Relaxed structures: P63/mmc La(0001) on I41md TaP(103)

6 cells of La(0001) on 3 of TaP(103), with [1-210] along [3-1-1]; the film is strained by +3.4% and −0.5% in the plane and −1.5% along its normal. The learned potential PET-MAD placed the film on the substrate, for up to three pairs of terminations. DFT then relaxed up to 6 Å on each side of the interface, with the rest of the substrate held and the rest of the film rigid, and the same atoms of each slab alone.

The interface (La24P30Ta30), relaxed in r2SCAN+rVV10:
84
Lattice="1.6588 7.5478 0 -9.9531 0 0 0 0 35.84" pbc="T T F"
P -6.635 0.379 7.118
P -3.318 0.379 7.118
P 0 0.379 7.118
Ta -8.295 2.226 7.309
Ta -4.977 2.226 7.309
Ta -1.659 2.226 7.309
Ta -8.296 5.571 7.672
Ta -4.978 5.571 7.672
Ta -1.66 5.571 7.672
P -6.636 3.841 8.064
P -3.318 3.841 8.064
P 0 3.841 8.064
Ta -8.293 0.151 9.238
Ta -4.976 0.151 9.238
Ta -1.658 0.151 9.238
Ta -8.294 3.345 9.982
Ta -4.976 3.345 9.982
Ta -1.659 3.345 9.982
P -8.295 5.904 10.03
P -4.977 5.904 10.03
P -1.659 5.904 10.03
P -6.636 1.52 10.612
P -3.318 1.52 10.612
P 0 1.52 10.612
Ta -6.635 5.468 11.859
Ta -3.318 5.468 11.859
Ta 0 5.468 11.859
Ta -8.294 1.148 12.483
Ta -4.976 1.148 12.483
Ta -1.659 1.148 12.483
P -8.294 3.665 12.484
P -4.977 3.665 12.484
P -1.659 3.665 12.484
P -8.294 6.889 13.127
P -4.979 6.889 13.123
P -1.655 6.89 13.124
Ta -6.625 3.268 14.337
Ta -3.326 3.27 14.34
Ta 0.002 3.26 14.337
P -8.251 1.463 14.984
P -4.984 1.468 15.027
P -1.688 1.466 14.98
Ta -6.645 6.505 15.019
Ta -3.324 6.51 14.996
Ta 0.01 6.511 15.025
P -1.662 4.716 15.541
P -8.294 4.695 15.555
P -4.975 4.705 15.575
Ta 0.021 1.085 16.75
Ta -6.652 1.072 16.9
Ta -3.316 1.051 16.886
Ta -0.023 4.24 17.322
Ta -6.641 4.272 17.352
Ta -3.288 4.293 17.355
P -3.379 6.81 17.532
P -6.689 6.806 17.624
P 0.068 6.799 17.648
P -1.632 2.505 18.032
P -8.291 2.566 18.145
P -4.913 2.621 18.207
La -5.126 5.735 19.835
La 0.029 0.955 19.92
La -1.81 6.631 19.897
La -8.653 4.972 19.992
La -6.474 2.165 20.526
La -2.87 2.936 20.518
La -2.305 0.876 23.233
La -5.055 3.673 23.247
La -1.365 4.779 23.242
La -7.783 6.044 23.214
La -4.191 7.278 23.203
La -8.765 2.302 23.262
La 0.022 0.578 26.192
La -6.337 1.836 26.192
La -2.742 3.094 26.192
La 0.852 4.352 26.192
La -5.507 5.61 26.192
La -1.913 6.868 26.192
La -7.827 0.175 28.933
La -4.232 1.433 28.933
La -0.638 2.691 28.933
La -6.997 3.949 28.933
La -3.403 5.207 28.933
La 0.191 6.465 28.933

The strained slab of P63/mmc La(0001) alone (La24), relaxed in r2SCAN+rVV10:
24
Lattice="1.6588 7.5478 0 -9.9531 0 0 0 0 22.4" pbc="T T F"
La -5.577 1.025 6.904
La -1.983 2.279 6.889
La -8.346 3.54 6.894
La -4.735 4.79 6.902
La -1.164 6.055 6.891
La -7.497 7.318 6.894
La -1.396 0.237 9.663
La -7.758 1.523 9.679
La -4.157 2.754 9.677
La -0.579 4.018 9.668
La -6.926 5.271 9.668
La -3.336 6.548 9.678
La -3.944 0.687 12.773
La -0.35 1.945 12.773
La -6.709 3.203 12.773
La -3.115 4.461 12.773
La 0.479 5.719 12.773
La -5.88 6.977 12.773
La -1.84 0.284 15.513
La -8.199 1.542 15.513
La -4.605 2.8 15.513
La -1.011 4.058 15.513
La -7.37 5.316 15.513
La -3.776 6.574 15.513
